Relaxed structures: R-3m Bi2Te3(0001) on R-3m Sb2Te3(0001)

1 cell of Bi2Te3(0001) on 1 of Sb2Te3(0001), with [2-1-10] along [1-210]; the film is strained by −2.5% and −2.5% in the plane and +2.9% along its normal. The learned potential PET-MAD placed the film on the substrate, for up to three pairs of terminations. DFT then relaxed up to 6 Å on each side of the interface, with the rest of the substrate held and the rest of the film rigid, and the same atoms of each slab alone.

The interface (6 Bi, 6 Sb and 18 Te atoms), relaxed in r2SCAN+rVV10:
30
Lattice="4.2821 0 0 -2.141 3.7084 0 0 0 76.8" pbc="T T F"
Te 0.005 0 8.11
Sb 2.145 1.239 9.801
Te 0.002 2.474 11.773
Sb 0 0 13.741
Te 2.141 1.236 15.442
Te 0 2.472 18.471
Sb 0 0 20.172
Te 2.141 1.236 22.146
Sb 0 2.472 24.119
Te 0 0 25.821
Te 2.141 1.236 28.85
Sb 0 2.472 30.551
Te 4.279 0.001 32.524
Sb 2.133 1.234 34.498
Te -0.007 2.473 36.194
Te -2.119 3.697 39.285
Bi 2.164 1.223 41.051
Te 0.02 2.462 43.153
Bi -2.126 3.696 45.242
Te 2.155 1.224 47.017
Te 0.014 2.46 50.117
Bi -2.126 3.697 51.891
Te 2.156 1.224 53.988
Bi 0.015 2.46 56.08
Te -2.127 3.696 57.855
Te 2.155 1.224 60.954
Bi 0.015 2.461 62.729
Te -2.128 3.701 64.817
Bi 2.155 1.233 66.927
Te 0.014 2.469 68.69

The strained slab of R-3m Bi2Te3(0001) alone (6 Bi and 9 Te atoms), relaxed in r2SCAN+rVV10:
15
Lattice="4.2821 0 0 -2.141 3.7084 0 0 0 43.2" pbc="T T F"
Te -2.122 3.7 6.896
Bi 2.16 1.228 8.659
Te 0.017 2.463 10.769
Bi -2.126 3.696 12.856
Te 2.155 1.224 14.632
Te 0.014 2.46 17.731
Bi -2.126 3.697 19.505
Te 2.156 1.224 21.602
Bi 0.015 2.46 23.694
Te -2.127 3.696 25.469
Te 2.155 1.224 28.569
Bi 0.015 2.461 30.343
Te -2.128 3.701 32.431
Bi 2.155 1.233 34.541
Te 0.014 2.469 36.304
